Relaxed structures from a DFT study of Mg on Si's site in a stack of amorphous SiO2 between Mo(110) electrodes with 1.8 more O per nm²

They can include metastable forms and reference structures, such as a clean host or a free molecule. Learned potentials proposed many of the starting structures, and made any amorphous part.

A periodic cell (MgMo80O88Si41), relaxed in r2SCAN:
210
Lattice="10.3305 0 0 -0.961 10.8722 0 0.6395 -0.0669 28.3016" pbc="T T T"
Mo 7.979 3.095 0.027
Mo 5.291 3.772 0.035
Mo 2.751 4.289 0.011
Mo 5.08 6.445 0.005
Mo 2.446 7.188 0.012
Mo -0.163 7.756 0.041
Mo 7.382 8.535 0.024
Mo -0.502 10.715 0.037
Mo 8.132 0.482 0.103
Mo 2.927 1.705 0.066
Mo 7.704 5.865 0.107
Mo 2.065 9.823 0.093
Mo 6.196 7.527 2.148
Mo 3.397 10.859 2.147
Mo 1.645 0.72 2.239
Mo 9.329 1.383 2.206
Mo 6.695 2.092 2.212
Mo 4.108 2.722 2.208
Mo 1.429 3.419 2.18
Mo 9.112 4.094 2.214
Mo 6.475 4.79 2.193
Mo 3.842 5.469 2.163
Mo 1.176 6.132 2.219
Mo 8.867 6.81 2.188
Mo 3.593 8.165 2.213
Mo 0.955 8.866 2.191
Mo 8.645 9.517 2.159
Mo 5.981 10.249 2.152
Mo 8.149 0.371 4.432
Mo 5.52 1.023 4.412
Mo 2.869 1.704 4.407
Mo 7.909 3.085 4.421
Mo 5.274 3.753 4.446
Mo 2.622 4.434 4.396
Mo -0.019 5.125 4.423
Mo 7.655 5.812 4.418
Mo 5.017 6.466 4.432
Mo 2.387 7.161 4.418
Mo -0.272 7.843 4.44
Mo 7.403 8.539 4.408
Mo 4.795 9.184 4.42
Mo 2.139 9.874 4.435
Mo -0.499 10.564 4.426
Mo 0.204 2.412 4.456
Mo 4.305 -0.004 6.595
Mo 4.051 2.708 6.632
Mo 1.393 3.405 6.555
Mo 8.862 6.823 6.611
Mo 0.941 8.875 6.633
Mo 1.63 0.708 6.683
Mo 9.343 1.376 6.679
Mo 6.691 2.029 6.731
Mo 9.077 4.105 6.698
Mo 6.441 4.768 6.682
Mo 3.809 5.491 6.661
Mo 1.155 6.117 6.672
Mo 6.229 7.484 6.658
Mo 3.577 8.155 6.676
Mo 8.596 9.56 6.717
Mo 5.962 10.208 6.689
Mo 2.515 4.315 8.744
Mo 4.79 9.31 8.749
Mo 2.94 1.622 8.758
Mo 7.89 2.967 8.832
Mo -0.111 5.081 8.798
Mo -0.304 7.841 8.826
Mo 7.393 8.495 8.807
Mo 2.173 9.91 8.783
Mo 5.499 1.127 8.91
Mo 0.13 2.431 8.874
Mo 5.208 3.859 8.861
Mo 7.59 5.887 8.883
Mo 4.988 6.492 8.852
Mo 2.373 7.25 8.909
Mo -0.465 10.447 8.889
Mo 8.207 0.3 9.046
O 1.819 2.758 9.958
O 6.242 2.643 10.199
O 6.092 5.277 10.178
O 9.232 6.271 10.272
O 9.897 0.916 10.409
O 3.717 6.887 10.601
O 6.886 9.535 10.573
Si 3.257 5.332 10.794
Si 0.994 8.656 10.848
O 1.876 4.96 11.68
Mg 6.03 4.021 11.781
Si 9.414 6.715 11.868
O 0.5 7.48 11.939
O 1.419 9.788 11.974
Si 9.782 1.141 12.051
Si 7.409 9.24 12.104
O 4.175 4.679 12.153
O 8.284 7.863 12.17
O 9.125 2.587 12.377
O 8.098 10.649 12.581
O 0.901 1.179 12.717
O 9.348 5.355 12.722
Si 2.728 4.425 12.949
O 3.787 9.901 12.985
O 6.212 8.947 13.142
Si 8.734 3.928 13.308
O 7.165 4.019 13.267
O 2.693 2.911 13.445
Si 2.212 9.895 13.364
Si 1.842 1.624 13.93
Si 4.992 9.528 13.996
O 2.342 5.431 14.119
O 2.846 0.397 14.172
O 1.93 8.698 14.432
O 6.387 0.019 14.747
O 9.482 3.751 14.766
O 4.438 8.43 15.059
O 1.037 2.002 15.28
O 5.564 2.49 15.418
Si 2.511 5.299 15.713
Si 2.926 8.283 15.651
Si 6.344 1.134 15.884
Si 0.195 3.257 15.906
O 3.965 4.613 15.89
O 2.546 6.824 16.233
O 7.855 1.477 16.311
O 1.27 4.434 16.306
Si 5.127 3.666 16.449
O 6.48 4.46 16.908
O 2.79 9.305 16.89
O 5.601 0.629 17.236
O 9.803 2.754 17.288
O 5.368 6.791 17.355
Si 8.726 1.583 17.663
O 0.373 9.806 17.736
O 4.479 2.982 17.767
O 9.411 0.151 17.932
Si 6.549 5.741 17.889
Si 1.932 10.023 18.033
O 3.174 0.74 18.138
O 8.089 6.221 18.091
Si 4.609 1.453 18.231
Si 9.447 10.052 18.715
Si 4.582 6.665 18.81
O 3.031 6.175 18.921
O 7.804 1.832 18.998
O 8.794 8.595 18.97
O 0.308 6.646 19.094
Si 9.04 7.01 19.173
O 5.721 5.568 19.328
O 4.765 8.098 19.493
O 2.312 9.414 19.466
O 5.254 1.423 19.709
Si 1.703 6.286 19.89
Si 6.801 1.121 20.08
O 5.993 10.376 20.138
O -0.407 10.749 20.108
O 8.485 6.635 20.642
O 1.469 4.888 20.67
Si 5.291 9.028 20.691
O 2.081 7.387 21.018
Si 2.414 8.974 21.006
O 6.436 8.234 21.498
O 3.921 9.309 21.548
O 7.061 1.7 21.558
Si -0.118 10.513 21.69
Si 7.455 7.009 21.816
O 1.269 9.7 21.876
Si 1.301 4.329 22.172
O 6.593 5.727 22.228
O 8.882 9.743 22.219
O 10.312 3.376 22.276
O 1.046 0.989 22.552
O 2.551 3.351 22.59
Si 7.41 1.569 23.114
O 8.283 7.433 23.144
Si 10.36 2.05 23.227
O 4.918 4.172 23.241
O 1.247 5.557 23.234
O 8.972 1.223 23.302
Si 5.789 5.474 23.59
Si 8.421 8.979 23.567
O 7.278 3.011 23.796
Si 3.578 3.514 23.824
O 6.48 0.503 23.901
O 4.842 6.697 24.016
O 7.068 9.391 24.36
O 9.696 9.17 24.555
O 3.982 2.227 24.721
O 0.428 2.558 24.717
O 4.366 9.104 24.689
Si 1.761 5.636 24.792
O 2.952 4.547 24.896
O 6.795 5.246 24.863
Si 5.668 10.076 24.867
O 2.444 7.125 25.013
Si 4.033 7.567 25.108
Si 7.229 3.735 25.218
O 0.455 5.079 25.648
Si 10.361 3.471 26.042
O 8.637 3.584 26.014
O 6.053 3.061 26.132
Si 9.777 9.055 26.132
Si 4.481 2.363 26.297
O 5.719 10.44 26.455
O 4.586 7.391 26.662
O 9.285 7.619 26.751
O 0.913 9.335 26.8
O 8.795 10.116 26.925
O 2.425 5.559 27.194
Mo 5.406 9.101 28.125
Mo 6.108 0.855 28.206
Mo 0.854 2.392 28.278
Mo 0.739 5.097 28.274

A periodic cell (MgMo80O88Si41), relaxed in r2SCAN:
210
Lattice="10.3305 0 0 -0.961 10.8722 0 0.6395 -0.0669 28.3016" pbc="T T T"
Mo 0.195 2.49 0.021
Mo 5.251 3.785 0.047
Mo 2.72 4.281 0.027
Mo 0.045 5.196 -0.002
Mo 5.024 6.419 0.032
Mo 2.391 7.18 0.043
Mo -0.308 7.758 0.026
Mo 8.13 0.43 0.07
Mo 2.914 1.708 0.093
Mo 7.956 3.088 0.052
Mo 7.282 8.518 0.132
Mo 2.032 9.804 0.088
Mo -0.501 10.752 0.065
Mo 7.664 5.805 0.164
Mo 9.307 1.376 2.226
Mo 6.676 2.077 2.214
Mo 4.084 2.722 2.233
Mo 1.402 3.427 2.217
Mo 6.447 4.781 2.216
Mo 3.809 5.467 2.193
Mo 1.144 6.135 2.24
Mo 8.85 6.801 2.228
Mo 6.158 7.517 2.186
Mo 3.56 8.166 2.232
Mo 0.92 8.869 2.194
Mo 8.616 9.52 2.188
Mo 5.95 10.258 2.191
Mo 3.372 10.857 2.17
Mo 1.631 0.724 2.275
Mo 9.089 4.087 2.252
Mo 5.487 1.026 4.44
Mo 2.835 1.708 4.445
Mo 7.885 3.074 4.444
Mo 7.629 5.803 4.449
Mo 4.982 6.46 4.449
Mo 2.357 7.157 4.447
Mo 7.384 8.535 4.429
Mo 4.766 9.18 4.435
Mo -0.527 10.563 4.445
Mo 8.121 0.37 4.452
Mo 0.179 2.409 4.49
Mo 5.244 3.744 4.474
Mo 2.587 4.428 4.451
Mo -0.034 5.113 4.472
Mo -0.288 7.833 4.466
Mo 2.11 9.873 4.456
Mo 4.28 -0.005 6.621
Mo 8.834 6.809 6.644
Mo 1.599 0.708 6.714
Mo 9.316 1.382 6.717
Mo 6.67 2.034 6.745
Mo 4.011 2.717 6.687
Mo 1.388 3.418 6.678
Mo 9.053 4.107 6.715
Mo 6.415 4.764 6.684
Mo 3.776 5.472 6.701
Mo 1.153 6.104 6.742
Mo 6.201 7.488 6.653
Mo 3.552 8.159 6.693
Mo 0.915 8.865 6.651
Mo 8.579 9.557 6.733
Mo 5.939 10.213 6.701
Mo 2.908 1.613 8.794
Mo 7.814 3.009 8.845
Mo -0.144 5.064 8.802
Mo 5.03 6.542 8.771
Mo 7.383 8.513 8.803
Mo 4.782 9.326 8.778
Mo 2.144 9.91 8.807
Mo 5.477 1.107 8.919
Mo 0.076 2.442 8.911
Mo 5.12 3.823 8.926
Mo 7.549 5.858 8.895
Mo 2.381 7.276 8.946
Mo -0.309 7.846 8.862
Mo -0.479 10.426 8.903
Mo 2.53 4.31 9.031
Mo 8.167 0.255 9.081
O 1.754 2.676 10.03
O 6.234 2.613 10.245
O 9.222 6.255 10.28
O 9.865 0.856 10.412
O 5.841 5.318 10.394
O 3.873 6.983 10.56
O 6.92 9.468 10.615
Si 4.021 5.368 10.834
Si 1.05 8.559 10.865
O 2.33 4.961 11.282
Mg 6.141 3.844 11.86
Si 9.468 6.655 11.874
O 1.49 9.723 11.946
O 0.575 7.38 11.96
Si 9.803 1.057 12.056
Si 7.459 9.164 12.133
O 8.361 7.806 12.221
O 9.19 2.518 12.395
O 4.4 4.732 12.38
O 8.111 10.586 12.614
O 0.932 1.039 12.693
Si 2.798 4.414 12.747
O 9.454 5.265 12.689
O 3.881 9.838 12.932
O 2.688 2.876 13.143
O 6.276 8.841 13.175
Si 8.827 3.866 13.318
O 7.264 3.973 13.322
Si 2.309 9.891 13.313
Si 1.929 1.607 13.802
O 2.189 5.321 13.915
Si 5.064 9.494 13.98
O 3.004 0.443 14.05
O 1.984 8.75 14.425
O 6.482 0.008 14.676
O 9.561 3.691 14.768
O 4.485 8.446 15.073
O 1.196 2.01 15.185
O 5.634 2.477 15.29
Si 2.514 5.251 15.508
O 3.986 4.57 15.602
Si 2.967 8.266 15.625
Si 6.406 1.134 15.803
Si 0.303 3.197 15.87
O 2.582 6.76 16.05
O 1.344 4.403 16.248
O 7.9 1.489 16.278
Si 5.126 3.662 16.277
O 6.438 4.477 16.81
O 2.809 9.19 16.934
O 5.616 0.633 17.128
O 9.921 2.659 17.245
O 5.316 6.785 17.347
Si 8.783 1.542 17.627
O 4.424 2.973 17.569
Si 6.492 5.714 17.849
O 0.401 9.75 17.751
O 9.43 0.09 17.876
O 3.202 0.711 18.046
Si 1.959 9.991 18.03
Si 4.617 1.469 18.105
O 8.029 6.189 18.091
Si 9.453 10.008 18.699
Si 4.539 6.631 18.803
O 2.975 6.181 18.886
O 8.773 8.564 18.944
O 7.866 1.791 18.97
O 0.256 6.601 19.079
Si 8.992 6.978 19.164
O 5.655 5.491 19.276
O 4.757 8.032 19.539
O 2.353 9.471 19.49
O 5.286 1.506 19.574
Si 1.66 6.277 19.872
Si 6.796 1.123 20.022
O 5.913 10.37 20.092
O -0.426 10.721 20.092
O 8.444 6.634 20.643
O 1.461 4.887 20.674
Si 5.267 9.015 20.701
O 2.026 7.399 20.982
Si 2.399 8.976 21.015
O 7.024 1.682 21.518
O 6.441 8.272 21.519
O 3.905 9.275 21.576
Si -0.136 10.515 21.681
Si 7.444 7.032 21.836
O 1.254 9.708 21.879
Si 1.292 4.342 22.181
O 6.569 5.757 22.246
O 8.869 9.747 22.221
O 10.297 3.401 22.292
O 1.026 1.006 22.521
O 2.533 3.356 22.605
Si 7.386 1.551 23.077
Si 10.345 2.058 23.221
O 4.894 4.179 23.246
O 1.254 5.578 23.235
O 8.292 7.443 23.155
O 8.954 1.238 23.262
Si 5.778 5.47 23.608
Si 8.45 8.988 23.588
O 7.223 2.978 23.789
Si 3.56 3.52 23.839
O 6.483 0.462 23.865
O 4.836 6.686 24.059
O 7.106 9.397 24.408
O 9.754 9.201 24.534
O 3.965 2.231 24.734
O 0.413 2.541 24.721
O 4.384 9.093 24.713
Si 1.743 5.643 24.802
O 2.932 4.548 24.915
O 6.787 5.211 24.872
Si 5.685 10.071 24.877
O 2.436 7.127 25.038
Si 4.026 7.565 25.139
Si 7.208 3.694 25.217
O 0.427 5.073 25.633
O 8.619 3.538 26.004
Si 10.341 3.465 26.042
Si 9.8 9.26 26.123
O 6.042 3.025 26.153
Si 4.457 2.353 26.313
O 5.712 10.463 26.461
O 4.565 7.394 26.699
O 9.026 10.549 26.75
O 9.184 7.89 26.772
O 0.951 9.362 26.847
O 2.373 5.561 27.221
Mo 5.385 9.093 28.14
Mo 6.109 0.844 28.234

A periodic cell (MgMo80O88Si41), relaxed in r2SCAN:
210
Lattice="10.3305 0 0 -0.961 10.8722 0 0.6395 -0.0669 28.3016" pbc="T T T"
Mo 7.992 3.127 0.047
Mo 2.771 4.321 0.039
Mo 0.112 5.181 0.004
Mo 5.096 6.482 0.037
Mo 2.459 7.214 0.045
Mo 8.147 0.506 0.126
Mo 2.941 1.742 0.103
Mo 5.308 3.811 0.058
Mo 7.738 5.906 0.118
Mo -0.121 7.803 0.079
Mo 7.382 8.575 0.057
Mo 2.098 9.865 0.148
Mo -0.472 10.732 0.054
Mo 4.376 0.019 2.183
Mo 9.357 1.413 2.22
Mo 6.714 2.126 2.235
Mo 4.127 2.755 2.237
Mo 1.443 3.449 2.223
Mo 9.131 4.131 2.237
Mo 6.496 4.818 2.216
Mo 3.861 5.497 2.198
Mo 1.203 6.155 2.245
Mo 8.889 6.837 2.215
Mo 6.218 7.556 2.18
Mo 3.615 8.196 2.245
Mo 0.977 8.89 2.236
Mo 8.67 9.55 2.185
Mo 6.002 10.284 2.183
Mo 1.668 0.747 2.267
Mo 8.176 0.401 4.445
Mo 5.544 1.067 4.445
Mo 7.948 3.113 4.437
Mo 2.65 4.462 4.449
Mo 5.041 6.503 4.45
Mo 7.439 8.569 4.432
Mo 2.9 1.737 4.456
Mo 0.242 2.449 4.479
Mo 5.293 3.793 4.471
Mo 0.014 5.161 4.464
Mo 7.684 5.847 4.453
Mo 2.421 7.186 4.462
Mo -0.227 7.871 4.458
Mo 4.819 9.216 4.458
Mo 2.177 9.907 4.47
Mo -0.476 10.608 4.46
Mo 4.351 0.006 6.647
Mo 8.875 6.848 6.647
Mo 1.671 0.74 6.717
Mo 9.374 1.421 6.72
Mo 6.711 2.085 6.715
Mo 4.066 2.744 6.69
Mo 1.44 3.453 6.67
Mo 9.115 4.14 6.699
Mo 6.464 4.797 6.668
Mo 3.834 5.505 6.711
Mo 1.204 6.149 6.735
Mo 6.247 7.554 6.687
Mo 3.623 8.183 6.718
Mo 0.979 8.891 6.654
Mo 8.675 9.581 6.705
Mo 6.001 10.246 6.713
Mo 8.318 0.455 8.842
Mo 2.985 1.634 8.787
Mo -0.084 5.099 8.792
Mo 7.637 5.886 8.832
Mo 5.074 6.526 8.8
Mo 7.424 8.573 8.84
Mo 2.23 9.918 8.816
Mo 5.6 1.115 8.915
Mo 0.187 2.544 8.924
Mo 7.865 3.095 8.87
Mo 5.196 3.876 8.911
Mo 2.439 7.315 8.95
Mo -0.276 7.907 8.871
Mo 4.914 9.403 8.929
Mo -0.411 10.456 8.908
Mo 2.582 4.338 9.015
O 1.855 2.69 10.041
O 6.281 2.642 10.234
O 9.248 6.282 10.256
O 9.942 0.888 10.364
O 5.751 5.295 10.51
O 3.88 6.984 10.564
O 6.482 8.941 10.651
Si 4.006 5.364 10.863
Si 1.053 8.507 10.891
O 2.263 5.038 11.235
Mg 6.073 3.797 11.896
Si 9.429 6.625 11.873
O 1.532 9.711 11.902
Si 9.677 0.963 11.998
O 0.518 7.386 12.013
Si 7.247 8.986 12.083
O 8.283 7.727 12.223
O 9.131 2.457 12.335
O 7.835 10.504 12.296
O 4.265 4.574 12.38
O 9.424 5.201 12.635
Si 2.63 4.378 12.682
O 0.672 0.783 12.883
O 2.275 2.857 12.985
O 3.886 9.837 12.966
Si 8.797 3.803 13.278
O 7.235 3.923 13.327
O 6.25 8.752 13.327
Si 2.305 9.927 13.291
Si 1.757 1.547 13.784
O 2.984 0.52 13.934
O 2.125 5.304 13.887
Si 5.03 9.474 14.052
O 1.925 8.827 14.429
O 6.451 -0.002 14.727
O 9.55 3.616 14.718
O 4.402 8.453 15.134
O 1.174 1.961 15.235
O 5.567 2.478 15.3
Si 2.446 5.251 15.478
O 3.923 4.583 15.594
Si 2.871 8.285 15.636
Si 6.348 1.145 15.829
Si 0.265 3.166 15.866
O 2.476 6.768 16.011
O 1.287 4.393 16.224
O 7.836 1.518 16.307
Si 5.06 3.675 16.278
O 6.378 4.486 16.807
O 2.711 9.189 16.957
O 5.553 0.649 17.153
O 9.87 2.666 17.25
O 5.273 6.801 17.321
O 4.359 2.995 17.575
Si 8.721 1.569 17.652
Si 6.447 5.733 17.832
O 0.325 9.795 17.761
O 9.344 0.11 17.929
Si 1.884 10.017 18.048
O 3.139 0.734 18.062
Si 4.552 1.494 18.121
O 7.99 6.203 18.067
Si 9.386 10.027 18.726
Si 4.499 6.669 18.779
O 2.938 6.212 18.867
O 7.805 1.844 18.991
O 8.728 8.57 18.956
O 0.219 6.604 19.073
Si 8.953 6.98 19.149
O 5.618 5.537 19.268
O 4.707 8.084 19.493
O 2.279 9.498 19.507
O 5.222 1.541 19.59
Si 1.629 6.289 19.862
Si 6.735 1.166 20.037
O 5.865 10.413 20.099
O -0.475 10.723 20.121
O 8.404 6.616 20.622
O 1.455 4.896 20.668
Si 5.225 9.042 20.675
O 1.989 7.407 20.978
Si 2.357 8.983 21.022
O 6.953 1.72 21.536
O 6.409 8.283 21.463
O 3.87 9.28 21.567
Si -0.164 10.517 21.706
Si 7.388 7.03 21.795
O 1.221 9.704 21.906
Si 1.29 4.35 22.176
O 6.5 5.766 22.206
O 10.293 3.41 22.276
O 8.849 9.748 22.258
O 1.01 1.01 22.541
O 2.53 3.365 22.608
Si 7.36 1.585 23.083
O 8.221 7.43 23.126
O 8.929 1.248 23.221
Si 10.32 2.072 23.211
O 1.244 5.583 23.235
O 4.896 4.18 23.267
Si 5.757 5.492 23.598
Si 8.383 8.963 23.588
O 7.258 3.015 23.797
Si 3.555 3.525 23.847
O 6.458 0.509 23.891
O 4.816 6.709 24.052
O 7.039 9.394 24.382
O 9.658 9.106 24.583
O 0.369 2.559 24.713
O 4.34 9.123 24.711
O 3.962 2.245 24.753
O 6.795 5.261 24.843
Si 1.745 5.656 24.798
O 2.93 4.563 24.913
Si 5.643 10.096 24.877
O 2.425 7.142 25.04
Si 4.012 7.588 25.14
Si 7.219 3.751 25.214
O 0.446 5.09 25.653
Si 10.344 3.483 26.047
O 8.622 3.61 26.022
O 6.048 3.088 26.143
Si 9.756 9.037 26.161
Si 4.476 2.398 26.325
O 5.703 10.47 26.462
O 4.579 7.422 26.691
O 9.269 7.611 26.818
O 0.898 9.324 26.805
O 8.793 10.12 26.947
O 2.431 5.585 27.226
Mo 5.434 9.135 28.146
Mo 6.135 0.889 28.229
Mo 0.868 2.415 28.298

A periodic cell (MgMo80O88Si41), relaxed in r2SCAN:
210
Lattice="10.3305 0 0 -0.961 10.8722 0 0.6395 -0.0669 28.3016" pbc="T T T"
Mo 7.965 3.095 0.035
Mo 5.277 3.788 0.043
Mo 2.736 4.293 0.02
Mo 5.063 6.447 0.016
Mo 2.427 7.194 0.022
Mo 7.365 8.542 0.039
Mo 8.113 0.488 0.109
Mo 2.909 1.716 0.072
Mo 7.687 5.873 0.12
Mo -0.184 7.755 0.06
Mo 2.048 9.825 0.099
Mo -0.514 10.725 0.053
Mo 4.343 0 2.16
Mo 9.318 1.392 2.219
Mo 6.679 2.1 2.222
Mo 4.091 2.734 2.228
Mo 1.414 3.425 2.2
Mo 9.094 4.105 2.225
Mo 6.463 4.793 2.207
Mo 3.83 5.474 2.179
Mo 1.172 6.134 2.23
Mo 8.862 6.811 2.204
Mo 6.186 7.533 2.161
Mo 3.578 8.177 2.219
Mo 0.945 8.874 2.202
Mo 8.634 9.527 2.168
Mo 5.968 10.26 2.167
Mo 1.635 0.728 2.254
Mo 8.129 0.377 4.44
Mo 5.499 1.041 4.432
Mo 2.848 1.717 4.438
Mo 7.898 3.087 4.432
Mo 2.608 4.434 4.44
Mo -0.024 5.117 4.448
Mo 7.64 5.815 4.437
Mo 4.997 6.477 4.428
Mo 2.374 7.166 4.428
Mo -0.283 7.849 4.441
Mo 7.396 8.541 4.414
Mo 4.776 9.191 4.426
Mo 2.129 9.884 4.447
Mo -0.512 10.575 4.44
Mo 0.192 2.415 4.465
Mo 5.256 3.762 4.47
Mo 4.283 0.022 6.609
Mo 1.393 3.425 6.645
Mo 8.839 6.833 6.616
Mo 0.935 8.873 6.64
Mo 1.611 0.721 6.7
Mo 9.329 1.393 6.699
Mo 4.03 2.732 6.712
Mo 9.052 4.124 6.692
Mo 6.43 4.779 6.665
Mo 3.768 5.487 6.677
Mo 1.138 6.135 6.695
Mo 6.221 7.509 6.651
Mo 3.561 8.174 6.67
Mo 8.598 9.556 6.714
Mo 5.961 10.219 6.69
Mo 6.678 2.057 6.762
Mo 2.954 1.622 8.805
Mo -0.138 5.091 8.768
Mo 4.97 6.558 8.781
Mo -0.333 7.866 8.838
Mo 7.382 8.508 8.833
Mo 4.767 9.31 8.755
Mo 2.15 9.924 8.795
Mo 5.513 1.091 8.908
Mo 0.081 2.459 8.885
Mo 7.843 3.059 8.932
Mo 2.436 4.341 8.887
Mo 7.517 5.831 8.907
Mo 2.377 7.275 8.939
Mo -0.484 10.445 8.875
Mo 8.149 0.302 9.045
Mo 5.146 4.04 8.995
O 1.772 2.709 9.967
O 7.029 1.616 10.167
O 9.21 6.279 10.243
O 6.896 4.29 10.26
O 9.891 0.909 10.383
O 3.861 6.951 10.58
O 6.879 9.479 10.613
Si 3.894 5.318 10.792
Si 1.062 8.533 10.852
O 2.315 4.906 11.343
Si 9.441 6.659 11.849
O 0.558 7.363 11.944
O 1.479 9.707 11.935
Si 9.818 1.1 12.03
Mg 6.148 3.887 12.023
Si 7.461 9.195 12.116
O 8.347 7.823 12.189
O 9.169 2.538 12.404
O 4.435 4.834 12.388
O 8.168 10.6 12.573
O 0.959 1.141 12.657
O 9.39 5.273 12.664
Si 2.856 4.434 12.808
O 3.88 9.828 12.92
O 2.805 2.887 13.202
O 6.302 8.887 13.191
Si 2.306 9.876 13.298
Si 8.832 3.871 13.352
O 7.271 3.949 13.484
Si 1.965 1.631 13.796
O 2.993 0.423 14.034
O 2.199 5.322 13.961
Si 5.063 9.509 13.977
O 1.988 8.735 14.412
O 6.455 0.028 14.678
O 9.636 3.725 14.765
O 4.489 8.457 15.071
O 1.237 2.022 15.187
O 5.613 2.482 15.308
O 4.013 4.602 15.629
Si 2.532 5.264 15.553
Si 2.971 8.278 15.623
Si 6.397 1.145 15.813
Si 0.343 3.201 15.883
O 2.591 6.779 16.079
O 7.897 1.498 16.277
Si 5.135 3.67 16.302
O 1.38 4.4 16.299
O 6.46 4.462 16.836
O 2.807 9.221 16.919
O 5.619 0.647 17.147
O 9.935 2.649 17.239
O 5.339 6.777 17.335
Si 8.784 1.548 17.623
O 4.421 2.989 17.59
O 0.398 9.774 17.741
O 9.417 0.091 17.885
Si 6.517 5.716 17.853
Si 1.957 10.007 18.025
O 3.202 0.726 18.063
Si 4.617 1.483 18.121
O 8.056 6.189 18.082
Si 9.453 10.014 18.698
Si 4.559 6.641 18.792
O 3 6.177 18.883
O 8.79 8.562 18.942
O 7.87 1.811 18.967
O 0.279 6.601 19.076
Si 9.015 6.976 19.158
O 5.684 5.518 19.285
O 4.76 8.058 19.502
O 2.344 9.466 19.48
O 5.289 1.522 19.589
Si 1.684 6.273 19.868
Si 6.804 1.14 20.021
O 5.924 10.386 20.078
O -0.425 10.718 20.095
O 8.462 6.625 20.634
O 1.48 4.883 20.669
Si 5.276 9.028 20.673
O 2.05 7.394 20.979
Si 2.409 8.974 21.005
O 7.03 1.69 21.52
O 6.453 8.275 21.477
O 3.917 9.284 21.556
Si -0.128 10.505 21.682
Si 7.439 7.025 21.806
O 1.263 9.698 21.876
Si 1.304 4.331 22.173
O 6.547 5.76 22.207
O 8.881 9.737 22.229
O 10.309 3.388 22.271
O 1.034 0.994 22.524
O 2.545 3.348 22.6
Si 7.39 1.56 23.078
O 8.267 7.432 23.139
Si 10.347 2.051 23.208
O 4.909 4.176 23.244
O 1.253 5.563 23.232
O 8.957 1.226 23.254
Si 5.779 5.48 23.585
Si 8.414 8.975 23.576
O 7.255 2.992 23.782
Si 3.574 3.515 23.834
O 6.473 0.486 23.873
O 4.832 6.694 24.036
O 7.063 9.389 24.372
O 9.688 9.16 24.568
O 3.979 2.231 24.734
O 0.406 2.541 24.707
O 4.358 9.102 24.698
O 6.81 5.241 24.835
Si 1.753 5.636 24.796
O 2.946 4.548 24.904
Si 5.659 10.078 24.867
O 2.433 7.126 25.024
Si 4.022 7.568 25.122
Si 7.223 3.726 25.201
O 0.445 5.067 25.64
Si 10.349 3.459 26.034
O 8.627 3.569 26.003
O 6.045 3.08 26.131
Si 9.766 9.06 26.147
Si 4.479 2.377 26.311
O 5.704 10.454 26.453
O 4.574 7.392 26.676
O 9.274 7.626 26.769
O 0.902 9.343 26.817
O 8.786 10.123 26.937
O 2.403 5.563 27.205
Mo 5.387 9.109 28.136
Mo 6.092 0.86 28.222
Mo 0.841 2.401 28.293
Mo 0.721 5.095 28.284
